Relaxed point defects in In2O3 (Ia-3)

Each is one defect in a periodic cell, named by the atoms that it adds and removes. Nearby atoms may have rearranged, and its site needn't be the most stable one. Unless it was free, the lattice is the bulk crystal's, which may come from another functional.

One interstitial Co atom (CoIn32O48, charge +3), loosely relaxed in r2SCAN:
81
Lattice="0 0 -10.1578 0 10.1578 0 10.1578 0 0" pbc="T T T"
O 3.639 1.354 -9.201
O 6.5 3.785 -9.225
O 1.446 6.408 -9.187
O 8.514 8.749 -9.007
O 4.043 8.746 -8.867
O 6.387 1.037 -8.763
O 9.189 1.429 -8.826
O 0.978 3.663 -8.817
O 3.774 4.151 -8.757
O 6.252 6.73 -8.76
O 1.295 9.21 -8.752
O 8.761 6.236 -8.503
In 5.038 2.553 -7.975
In 0.2 7.624 -7.908
In 2.872 0.025 -7.647
In 7.912 0.181 -7.611
In 7.344 4.88 -7.639
In 2.226 5.034 -7.604
Co 7.627 7.611 -7.625
In 0.059 2.506 -7.276
In 4.899 7.596 -7.341
O 6.491 8.989 -6.741
O 1.324 0.908 -6.494
O 8.87 4.023 -6.49
O 3.805 6.008 -6.499
O 9.005 8.494 -6.49
O 4.119 1.398 -6.434
O 6.064 3.633 -6.424
O 1.056 6.472 -6.383
O 6.752 6.477 -6.251
O 1.459 3.705 -6.05
O 3.651 8.811 -6.063
O 8.755 1.276 -6.024
In 2.543 2.169 -5.067
In 7.649 2.853 -5.051
In 0.038 5.041 -5.057
In 5.084 5.016 -5.09
In 5.038 10.145 -5.086
In 2.573 7.261 -5.036
In 0.004 10.149 -5.034
In 7.613 7.895 -4.895
O 6.494 1.307 -4.167
O 3.661 3.718 -4.123
O 1.416 8.801 -4.116
O 8.764 6.369 -4.04
O 4.172 6.477 -3.772
O 6.026 8.738 -3.801
O 3.736 0.954 -3.662
O 0.971 1.415 -3.734
O 9.201 3.623 -3.721
O 6.435 4.102 -3.68
O 1.373 6.035 -3.637
O 8.828 9.173 -3.648
In 5.069 2.527 -2.906
In 0.045 7.589 -2.87
In 7.277 0.043 -2.57
In 2.909 5.052 -2.55
In 2.188 0.011 -2.54
In 7.976 5.022 -2.523
In 0.027 2.535 -2.186
In 5.055 7.63 -2.223
O 3.724 9.184 -1.456
O 8.819 0.961 -1.414
O 6.052 1.441 -1.37
O 4.126 3.648 -1.358
O 1.363 4.107 -1.43
O 6.427 6.048 -1.443
O 9.231 6.483 -1.291
O 0.926 8.742 -1.321
O 6.492 8.851 -1.052
O 1.431 1.342 -0.967
O 3.683 6.419 -0.976
O 8.76 3.757 -0.925
In 7.644 7.326 -0.196
In 5.093 5.069 -0.057
In 2.524 7.959 -0.057
In 0.006 0.039 0
In 5.061 0.019 -0.036
In 7.608 2.209 -0.042
In 2.553 2.89 -0.026
In 0.063 5.075 -0.009

One interstitial Co atom (CoIn32O48, charge +1, atomic moments summing to 2 μB), loosely relaxed in r2SCAN:
81
Lattice="0 0 -10.1578 0 10.1578 0 10.1578 0 0" pbc="T T T"
In 5.084 0 -10.156
In 2.557 7.964 -10.152
O 3.596 1.332 -9.194
O 6.503 3.744 -9.19
O 1.427 6.428 -9.177
O 8.688 8.776 -9.172
Co 1.212 1.21 -8.944
O 9.238 1.401 -8.823
O 0.97 3.594 -8.832
O 6.054 6.502 -8.815
O 4.129 8.721 -8.8
O 1.342 9.238 -8.763
O 6.428 0.986 -8.737
O 3.748 4.124 -8.747
O 8.826 6.031 -8.733
In 5.074 2.547 -7.961
In 10.155 7.612 -7.95
In 7.965 0.012 -7.608
In 2.203 5.073 -7.616
In 7.265 5.086 -7.618
In 2.982 10.074 -7.53
In 5.108 7.599 -7.26
In 10.074 2.636 -7.185
O 1.331 0.97 -6.576
O 8.785 4.163 -6.46
O 3.742 6.041 -6.509
O 6.43 9.197 -6.504
O 4.125 1.415 -6.415
O 6.041 3.654 -6.422
O 0.975 6.503 -6.42
O 9.196 8.748 -6.426
O 8.723 1.364 -6.036
O 1.416 3.748 -6.039
O 6.512 6.42 -6.042
O 3.704 8.784 -6.001
In 0.002 0.007 -5.082
In 5.103 0.002 -5.064
In 2.548 2.203 -5.091
In 7.6 2.903 -5.056
In 0.002 5.1 -5.061
In 5.084 5.083 -5.08
In 2.546 7.263 -5.077
In 7.624 7.966 -5.082
O 6.503 1.348 -4.111
O 3.654 3.741 -4.122
O 8.726 6.424 -4.111
O 1.431 8.826 -4.134
O 3.744 0.974 -3.66
O 0.988 1.426 -3.737
O 9.198 3.659 -3.734
O 6.422 4.121 -3.651
O 1.348 6.053 -3.661
O 4.122 6.511 -3.742
O 6.053 8.725 -3.738
O 8.821 9.199 -3.648
In 5.087 2.545 -2.899
In 10.156 7.603 -2.926
In 2.904 5.107 -2.563
In 2.214 10.154 -2.552
In 7.238 10.156 -2.561
In 7.967 5.081 -2.539
In 0.013 2.556 -2.2
In 5.082 7.622 -2.196
O 8.777 0.993 -1.478
O 4.162 3.701 -1.378
O 1.365 4.127 -1.442
O 6.425 6.051 -1.437
O 0.993 8.687 -1.388
O 3.74 9.196 -1.416
O 6.031 1.43 -1.338
O 9.2 6.516 -1.344
O 8.749 3.739 -0.967
O 3.66 6.428 -0.966
O 6.517 8.82 -0.965
O 1.399 1.339 -0.923
In 9.945 9.945 -0.221
In 2.633 2.977 -0.087
In 7.611 2.214 -0.009
In 0.008 5.083 -0.005
In 5.099 5.102 -0.004
In 7.604 7.237 -0.007

One interstitial Co atom (CoIn32O48, charge +2, atomic moments summing to 2.9 μB), loosely relaxed in r2SCAN:
81
Lattice="0 0 -10.1578 0 10.1578 0 10.1578 0 0" pbc="T T T"
In 0.033 5.076 -10.146
O 3.65 1.35 -9.206
O 6.488 3.742 -9.23
O 1.459 6.414 -9.188
O 8.656 8.791 -9.101
O 4.083 8.735 -8.851
O 6.406 0.997 -8.751
O 9.194 1.449 -8.827
O 0.979 3.659 -8.813
O 6.152 6.584 -8.796
O 1.343 9.219 -8.766
O 3.76 4.138 -8.749
O 8.794 6.154 -8.629
In 5.047 2.542 -7.98
In 0.188 7.649 -7.941
In 7.301 4.895 -7.65
In 2.886 0.021 -7.643
In 7.955 0.166 -7.6
In 2.212 5.041 -7.608
Co 7.628 7.609 -7.626
In 0.051 2.52 -7.269
In 4.91 7.57 -7.311
O 6.463 9.065 -6.621
O 1.337 0.924 -6.501
O 8.85 4.065 -6.499
O 3.755 6 -6.484
O 9.104 8.635 -6.454
O 4.119 1.403 -6.437
O 6.061 3.613 -6.423
O 1.015 6.485 -6.4
O 6.601 6.427 -6.15
O 3.64 8.806 -6.062
O 8.767 1.32 -6.02
O 1.448 3.712 -6.044
In 2.545 2.169 -5.069
In 7.645 2.865 -5.055
In 0.031 5.047 -5.064
In 5.102 5.042 -5.087
In 0.008 10.133 -5.06
In 5.064 10.144 -5.104
In 2.559 7.256 -5.043
In 7.608 7.915 -4.916
O 6.502 1.314 -4.157
O 3.667 3.721 -4.127
O 8.757 6.38 -4.073
O 1.423 8.799 -4.113
O 4.156 6.484 -3.76
O 6.029 8.744 -3.766
O 3.741 0.946 -3.669
O 0.968 1.411 -3.737
O 9.206 3.633 -3.726
O 6.437 4.096 -3.669
O 1.366 6.029 -3.646
O 8.827 9.171 -3.635
In 5.07 2.524 -2.906
In 0.04 7.591 -2.878
In 7.276 0.035 -2.562
In 2.189 0.008 -2.542
In 7.979 5.027 -2.531
In 2.908 5.053 -2.549
In 0.028 2.538 -2.186
In 5.058 7.628 -2.215
O 6.428 6.048 -1.457
O 8.818 0.966 -1.422
O 6.049 1.429 -1.365
O 4.13 3.651 -1.355
O 1.356 4.116 -1.423
O 3.732 9.19 -1.447
O 9.227 6.476 -1.326
O 0.941 8.736 -1.333
O 1.43 1.342 -0.965
O 3.675 6.421 -0.98
O 6.499 8.839 -1.02
O 8.754 3.747 -0.935
In 7.648 7.304 -0.177
In 2.538 7.964 -0.05
In 5.066 0.014 -0.029
In 10.153 0.02 -0.005
In 7.61 2.198 -0.038
In 2.552 2.893 -0.023
In 5.089 5.086 -0.032

One interstitial Co atom (CoIn32O48, charge +4, atomic moments summing to 1 μB), relaxed in r2SCAN:
81
Lattice="0 0 -10.1578 0 10.1578 0 10.1578 0 0" pbc="T T T"
O 3.633 1.359 -9.198
O 6.503 3.802 -9.23
O 1.443 6.405 -9.184
O 8.441 8.733 -8.959
O 4.025 8.753 -8.881
O 6.372 1.056 -8.768
O 9.186 1.424 -8.829
O 0.977 3.663 -8.819
O 3.777 4.159 -8.763
O 6.296 6.795 -8.749
O 1.277 9.215 -8.749
O 8.752 6.278 -8.437
In 5.027 2.563 -7.972
In 0.243 7.623 -7.885
In 2.868 0.036 -7.649
In 7.888 0.223 -7.612
In 7.368 4.837 -7.639
In 2.23 5.025 -7.602
Co 7.628 7.61 -7.625
In 4.856 7.597 -7.365
In 0.07 2.498 -7.278
O 6.504 8.942 -6.811
O 1.32 0.901 -6.488
O 8.884 4.006 -6.482
O 3.822 6.003 -6.502
O 8.962 8.427 -6.502
O 4.12 1.399 -6.432
O 6.069 3.638 -6.421
O 1.074 6.465 -6.37
O 6.819 6.487 -6.293
O 1.464 3.702 -6.053
O 3.655 8.814 -6.067
O 8.752 1.259 -6.019
In 2.542 2.17 -5.066
In 5.068 4.994 -5.083
In 5.013 10.152 -5.067
In 0.011 0.01 -5.01
In 7.65 2.849 -5.041
In 0.051 5.028 -5.044
In 2.582 7.264 -5.025
In 7.615 7.871 -4.853
O 6.489 1.303 -4.174
O 3.656 3.715 -4.12
O 1.417 8.803 -4.117
O 8.771 6.354 -4.022
O 4.179 6.472 -3.775
O 6.022 8.735 -3.819
O 3.732 0.958 -3.655
O 0.975 1.422 -3.73
O 9.199 3.617 -3.718
O 6.433 4.102 -3.679
O 8.832 9.168 -3.651
O 1.377 6.037 -3.632
In 5.068 2.526 -2.906
In 0.055 7.586 -2.865
In 7.281 0.053 -2.579
In 2.909 5.051 -2.551
In 2.188 0.011 -2.54
In 7.973 5.01 -2.514
In 0.029 2.537 -2.186
In 5.044 7.634 -2.229
O 3.721 9.182 -1.461
O 8.821 0.96 -1.414
O 6.055 1.446 -1.374
O 4.122 3.64 -1.362
O 1.365 4.104 -1.437
O 6.424 6.052 -1.44
O 9.234 6.485 -1.274
O 0.92 8.747 -1.317
O 6.485 8.866 -1.071
O 1.44 1.347 -0.973
O 3.682 6.417 -0.976
O 8.764 3.76 -0.918
In 7.641 7.35 -0.24
In 7.604 2.212 -0.052
In 5.086 5.051 -0.082
In 2.517 7.956 -0.068
In 5.047 0.033 -0.048
In 0.028 0.066 -0.009
In 2.554 2.891 -0.027
In 0.084 5.068 -0.025

One interstitial Na atom (In32NaO48, charge +1), loosely relaxed in r2SCAN:
81
Lattice="0 0 -10.1578 0 10.1578 0 10.1578 0 0" pbc="T T T"
In 5.07 0.006 -10.153
O 3.592 1.346 -9.179
O 6.503 3.739 -9.191
O 1.428 6.414 -9.186
O 8.7 8.781 -9.184
Na 1.323 1.322 -8.839
O 9.222 1.397 -8.826
O 0.986 3.591 -8.818
O 3.746 4.122 -8.767
O 6.058 6.507 -8.821
O 4.124 8.712 -8.799
O 1.338 9.223 -8.768
O 6.415 0.977 -8.736
O 8.826 6.027 -8.734
In 5.067 2.54 -7.965
In 0.002 7.611 -7.962
In 7.96 0.006 -7.62
In 2.199 5.067 -7.623
In 7.256 5.088 -7.624
In 2.981 10.03 -7.514
In 5.111 7.592 -7.261
In 10.031 2.649 -7.184
O 1.347 0.985 -6.573
O 8.767 4.175 -6.452
O 3.739 6.033 -6.514
O 6.43 9.193 -6.505
O 4.122 1.396 -6.418
O 6.034 3.648 -6.425
O 0.974 6.503 -6.425
O 9.2 8.751 -6.434
O 8.713 1.364 -6.039
O 1.397 3.746 -6.042
O 6.512 6.418 -6.042
O 3.712 8.767 -5.988
In 0.006 0.011 -5.094
In 5.107 -0.001 -5.06
In 2.541 2.198 -5.097
In 7.593 2.902 -5.052
In 0 5.104 -5.058
In 5.082 5.08 -5.083
In 2.54 7.255 -5.076
In 7.628 7.968 -5.085
O 6.507 1.343 -4.106
O 3.649 3.738 -4.13
O 8.725 6.427 -4.108
O 1.429 8.826 -4.137
O 3.74 0.973 -3.66
O 0.978 1.427 -3.749
O 9.193 3.659 -3.735
O 6.419 4.122 -3.652
O 1.344 6.057 -3.657
O 4.122 6.511 -3.744
O 6.056 8.724 -3.736
O 8.82 9.203 -3.659
In 5.089 2.539 -2.909
In 10.151 7.613 -2.918
In 2.202 0.002 -2.553
In 2.904 5.11 -2.571
In 7.246 10.15 -2.551
In 7.969 5.078 -2.536
In 0.006 2.543 -2.204
In 5.079 7.627 -2.195
O 8.781 0.98 -1.465
O 1.364 4.124 -1.451
O 4.175 3.71 -1.396
O 6.428 6.055 -1.439
O 0.981 8.698 -1.382
O 3.73 9.2 -1.413
O 6.027 1.428 -1.338
O 9.205 6.505 -1.344
O 8.752 3.73 -0.964
O 3.659 6.429 -0.971
O 6.505 8.82 -0.96
O 1.396 1.336 -0.941
In 9.993 9.992 -0.172
In 2.648 2.98 -0.132
In 7.612 2.201 -0.004
In 0.011 5.07 0
In 5.105 5.105 -0.007
In 7.614 7.245 -0.014
In 2.545 7.959 0.001

One interstitial F atom (FIn32O48, charge -1), relaxed in r2SCAN:
81
Lattice="0 0 -10.1578 0 10.1578 0 10.1578 0 0" pbc="T T T"
In 7.613 7.295 -10.154
In 0.081 0.08 -10.083
In 2.493 2.857 -10.106
O 3.82 1.364 -9.282
O 6.502 3.747 -9.205
O 1.422 6.435 -9.22
O 8.75 8.839 -9.197
O 9.092 1.457 -8.807
O 0.881 3.821 -8.798
O 6.03 6.506 -8.825
O 4.117 8.746 -8.835
O 6.436 0.944 -8.742
F 1.448 1.449 -8.716
O 3.717 4.105 -8.728
O 8.788 6.079 -8.74
O 1.357 9.092 -8.705
In 5.1 2.527 -7.991
In 10.151 7.614 -7.967
In 2.858 0.057 -7.671
In 2.173 5.099 -7.636
In 7.278 5.075 -7.629
In 7.961 10.156 -7.621
In 0.058 2.493 -7.306
In 5.059 7.627 -7.288
O 8.818 4.1 -6.517
O 3.727 6.046 -6.514
O 6.416 9.179 -6.51
O 4.106 1.435 -6.447
O 6.048 3.649 -6.437
O 0.959 6.502 -6.416
O 9.171 8.714 -6.414
O 1.365 0.881 -6.344
O 1.436 3.717 -6.057
O 6.491 6.412 -6.057
O 3.647 8.818 -6.063
O 8.747 1.328 -6.047
In 5.069 0 -5.104
In 2.528 2.173 -5.064
In 7.629 2.875 -5.106
In 0.001 5.059 -5.095
In 5.065 5.064 -5.1
In 2.536 7.277 -5.089
In 7.609 7.948 -5.084
In 10.142 10.136 -5.049
O 6.507 1.339 -4.134
O 3.651 3.726 -4.117
O 8.736 6.413 -4.119
O 1.425 8.787 -4.084
O 4.107 6.49 -3.751
O 6.046 8.734 -3.75
O 3.748 0.959 -3.662
O 0.945 1.422 -3.728
O 9.18 3.654 -3.748
O 6.413 4.107 -3.674
O 1.34 6.029 -3.657
O 8.81 9.165 -3.646
In 5.076 2.535 -2.886
In 0.01 7.613 -2.868
In 7.296 0.01 -2.551
In 7.95 5.078 -2.555
In 2.876 5.058 -2.536
In 2.197 10.151 -2.549
In -0.001 2.543 -2.202
In 5.08 7.608 -2.215
O 8.839 0.966 -1.414
O 6.08 1.424 -1.376
O 1.33 4.116 -1.417
O 6.414 6.045 -1.429
O 9.166 6.517 -1.354
O 3.749 9.17 -1.449
O 4.101 3.646 -1.346
O 0.966 8.75 -1.324
O 1.459 1.357 -1.072
O 8.715 3.749 -0.992
O 3.654 6.415 -0.984
O 6.517 8.81 -0.999
In 7.614 2.196 -0.012
In 5.06 5.068 -0.006
In 10.137 5.114 -0.022
In 2.544 7.961 -0.007
In 5.115 10.141 -0.027

One interstitial F atom (FIn32O48, charge +1, atomic moments summing to 1.8 μB), loosely relaxed in r2SCAN:
81
Lattice="0 0 -10.1578 0 10.1578 0 10.1578 0 0" pbc="T T T"
O 3.626 1.356 -9.193
O 6.473 3.758 -9.201
O 1.406 6.472 -9.19
O 8.736 8.845 -9.208
O 9.142 1.456 -8.853
O 1.332 9.282 -8.921
O 0.942 3.679 -8.842
O 3.712 4.126 -8.751
O 6.026 6.52 -8.829
O 4.074 8.746 -8.798
O 6.392 0.989 -8.743
O 8.799 6.075 -8.742
In 5.043 2.553 -7.971
In 0.01 7.662 -7.96
In 7.932 0.027 -7.654
In 2.174 5.085 -7.659
In 7.254 5.094 -7.636
In 2.85 10.145 -7.602
In 10.097 2.58 -7.321
In 5.072 7.614 -7.288
O 1.334 1.111 -6.558
O 8.771 4.103 -6.514
O 3.684 6.078 -6.525
F 1.411 8.748 -6.529
O 6.41 9.21 -6.513
O 4.091 1.424 -6.421
O 6.008 3.668 -6.433
O 0.871 6.346 -6.446
O 9.048 8.707 -6.448
O 8.731 1.33 -6.075
O 1.398 3.746 -6.058
O 6.475 6.427 -6.06
O 3.807 8.821 -5.986
In 5.104 0.051 -5.057
In 2.54 2.224 -5.079
In 7.587 2.88 -5.108
In 5.045 5.103 -5.094
In 10.098 5.053 -5.058
In 2.493 7.305 -5.126
In 7.574 7.95 -5.058
In 0.034 10.118 -5.147
O 6.505 1.363 -4.102
O 3.629 3.762 -4.123
O 8.695 6.415 -4.102
O 1.45 8.819 -3.999
O 0.962 1.427 -3.78
O 4.08 6.527 -3.756
O 3.74 1.012 -3.653
O 9.144 3.649 -3.749
O 6.394 4.13 -3.677
O 1.308 6.062 -3.69
O 6.052 8.754 -3.727
O 8.825 9.192 -3.685
In 5.075 2.578 -2.878
In 10.127 7.612 -2.889
In 2.857 5.112 -2.559
In 7.273 0.005 -2.546
In 2.208 0.056 -2.53
In 7.921 5.083 -2.536
In 10.149 2.566 -2.23
In 5.061 7.635 -2.211
O 8.793 1.008 -1.462
O 6.028 1.437 -1.352
O 4.084 3.68 -1.355
O 1.318 4.146 -1.445
O 6.397 6.069 -1.431
O 9.166 6.525 -1.35
O 0.947 8.759 -1.364
O 3.727 9.213 -1.429
O 1.4 1.383 -1.007
O 8.717 3.76 -0.985
O 3.634 6.439 -0.985
O 6.487 8.837 -0.965
In 10.103 0.057 -0.058
In 5.054 0.022 -0.002
In 7.577 2.232 -0.029
In 2.52 2.9 -0.019
In 5.056 5.097 -0.015
In 10.135 5.109 -0.011
In 7.602 7.297 -0.001
In 2.543 7.979 -0.029

One interstitial F atom (FIn32O48, atomic moments summing to 0.9 μB), loosely relaxed in r2SCAN:
81
Lattice="0 0 -10.1578 0 10.1578 0 10.1578 0 0" pbc="T T T"
In 2.583 7.946 -10.151
In 7.643 2.184 -10.141
In 0.053 10.128 -10.119
O 3.681 1.34 -9.209
O 6.535 3.731 -9.191
O 1.45 6.415 -9.192
O 8.764 8.79 -9.164
O 9.233 1.419 -8.803
O 1.002 3.653 -8.822
O 6.081 6.493 -8.824
O 4.14 8.738 -8.825
O 6.44 0.962 -8.742
O 3.771 4.107 -8.746
O 8.848 6.03 -8.731
O 1.375 9.167 -8.716
In 5.109 2.539 -7.963
In 0.019 7.611 -7.943
In 2.889 0.012 -7.628
In 2.241 5.088 -7.635
In 7.31 5.063 -7.614
In 7.973 10.133 -7.636
In 0.033 2.555 -7.281
In 5.1 7.603 -7.295
O 1.342 0.977 -6.486
O 8.857 4.116 -6.488
O 3.773 6.047 -6.501
O 6.431 9.168 -6.522
O 4.11 1.423 -6.449
O 6.087 3.647 -6.419
O 1.022 6.523 -6.427
O 9.211 8.749 -6.398
O 8.716 1.356 -6.161
O 1.47 3.758 -6.07
O 6.535 6.416 -6.055
O 3.664 8.812 -6.074
In 2.581 2.219 -5.109
In 0.057 5.122 -5.105
In 5.124 5.074 -5.083
In 2.575 7.296 -5.069
In 7.636 7.957 -5.085
In 5.066 10.13 -5.116
In 10.118 0.067 -5.013
In 7.687 2.868 -5.037
O 6.355 1.359 -4.198
O 3.69 3.748 -4.118
O 8.766 6.434 -4.126
O 1.44 8.845 -4.104
O 6.07 8.755 -3.751
O 3.754 0.961 -3.664
O 1.113 1.466 -3.722
O 9.306 3.824 -3.721
O 1.398 6.078 -3.657
O 4.159 6.508 -3.742
F 8.738 1.442 -3.645
O 6.478 4.1 -3.649
O 8.832 9.084 -3.615
In 5.094 2.552 -2.894
In 0.05 7.606 -2.87
In 7.326 0.042 -2.576
In 2.909 5.08 -2.542
In 8.009 5.097 -2.537
In 2.228 10.151 -2.524
In 10.138 2.501 -2.217
In 5.126 7.625 -2.204
O 6.088 1.431 -1.374
O 4.14 3.654 -1.35
O 1.368 4.099 -1.433
O 6.458 6.046 -1.43
O 3.772 9.185 -1.431
O 8.828 0.887 -1.256
O 9.228 6.499 -1.332
O 1.018 8.716 -1.324
O 1.436 1.328 -0.964
O 8.756 3.711 -0.979
O 3.695 6.416 -0.975
O 6.539 8.818 -0.98
In 5.115 -0.001 -0.017
In 2.56 2.878 -0.019
In 0.032 5.064 -0.009
In 5.117 5.072 -0.009
In 7.65 7.275 -0.003
